Relaxed crystal structures

LiIn3 (Pm-3m), relaxed in r2SCAN+rVV10:
{"group": "Pm-3m", "cell": {"a": 4.48}, "sites": [["Li", "1a", 0, 0, 0], ["In", "3c", 0, 0.5, 0.5]]}

Mg2PdIn (P4/mmm), relaxed in r2SCAN+rVV10:
{"group": "P4/mmm", "cell": {"a": 4.347, "c": 3.876}, "sites": [["Mg", "2e", 0, 0.5, 0.5], ["Pd", "1a", 0, 0, 0], ["In", "1c", 0.5, 0.5, 0]]}

LiSrIn2 (P4/mmm), relaxed in r2SCAN+rVV10:
{"group": "P4/mmm", "cell": {"a": 4.675, "c": 4.992}, "sites": [["Li", "1a", 0, 0, 0], ["Sr", "1c", 0.5, 0.5, 0], ["In", "2e", 0, 0.5, 0.5]]}

LiHg2In (P4/mmm), relaxed in r2SCAN+rVV10:
{"group": "P4/mmm", "cell": {"a": 4.463, "c": 4.201}, "sites": [["Li", "1a", 0, 0, 0], ["Hg", "2e", 0, 0.5, 0.5], ["In", "1c", 0.5, 0.5, 0]]}

LiInBi2 (P4/mmm), relaxed in r2SCAN+rVV10:
{"group": "P4/mmm", "cell": {"a": 4.886, "c": 4.451}, "sites": [["Li", "1a", 0, 0, 0], ["In", "1c", 0.5, 0.5, 0], ["Bi", "2e", 0, 0.5, 0.5]]}

CaCuIn2 (I4/mcm), relaxed in r2SCAN+rVV10:
{"group": "I4/mcm", "cell": {"a": 6.256, "c": 9.204}, "sites": [["Ca", "4a", 0, 0, 0.25], ["Cu", "4b", 0, 0.5, 0.25], ["In", "8h", 0.1768, 0.6768, 0]]}

NaLiIn2 (P4/mmm), relaxed in r2SCAN+rVV10:
{"group": "P4/mmm", "cell": {"a": 4.403, "c": 4.735}, "sites": [["Na", "1a", 0, 0, 0], ["Li", "1c", 0.5, 0.5, 0], ["In", "2e", 0, 0.5, 0.5]]}

NaPdIn2 (P4/mmm), relaxed in r2SCAN+rVV10:
{"group": "P4/mmm", "cell": {"a": 4.394, "c": 4.112}, "sites": [["Na", "1a", 0, 0, 0], ["Pd", "1c", 0.5, 0.5, 0], ["In", "2e", 0, 0.5, 0.5]]}

CaZnIn2 (I4/mcm), relaxed in r2SCAN+rVV10:
{"group": "I4/mcm", "cell": {"a": 6.389, "c": 9.163}, "sites": [["Ca", "4a", 0, 0, 0.25], ["Zn", "4b", 0, 0.5, 0.25], ["In", "8h", 0.193, 0.693, 0]]}

SrIn3 (I4/mcm), relaxed in r2SCAN+rVV10:
{"group": "I4/mcm", "cell": {"a": 6.789, "c": 9.603}, "sites": [["Sr", "4a", 0, 0, 0.25], ["In", "4b", 0, 0.5, 0.25], ["In", "8h", 0.217, 0.717, 0]]}

SrCd2In (I4/mcm), relaxed in r2SCAN:
{"group": "I4/mcm", "cell": {"a": 6.812, "c": 9.706}, "sites": [["Sr", "4a", 0, 0, 0.25], ["In", "4b", 0, 0.5, 0.25], ["Cd", "8h", 0.2003, 0.7003, 0]]}

KInBi2 (I4/mcm), relaxed in r2SCAN+rVV10:
{"group": "I4/mcm", "cell": {"a": 7.666, "c": 8.767}, "sites": [["K", "4a", 0, 0, 0.25], ["In", "4b", 0, 0.5, 0.25], ["Bi", "8h", 0.1896, 0.6896, 0]]}

SrInSn2 (I4/mcm), relaxed in r2SCAN+rVV10:
{"group": "I4/mcm", "cell": {"a": 7.139, "c": 9.008}, "sites": [["Sr", "4a", 0, 0, 0.25], ["In", "4b", 0, 0.5, 0.25], ["Sn", "8h", 0.1954, 0.6954, 0]]}

CaCdIn2 (P4/mmm), relaxed in r2SCAN:
{"group": "P4/mmm", "cell": {"a": 4.639, "c": 4.665}, "sites": [["Ca", "1a", 0, 0, 0], ["Cd", "1c", 0.5, 0.5, 0], ["In", "2e", 0, 0.5, 0.5]]}

SrTlIn2 (P4/mmm), relaxed in r2SCAN+rVV10:
{"group": "P4/mmm", "cell": {"a": 4.777, "c": 4.937}, "sites": [["Sr", "1a", 0, 0, 0], ["Tl", "1c", 0.5, 0.5, 0], ["In", "2e", 0, 0.5, 0.5]]}
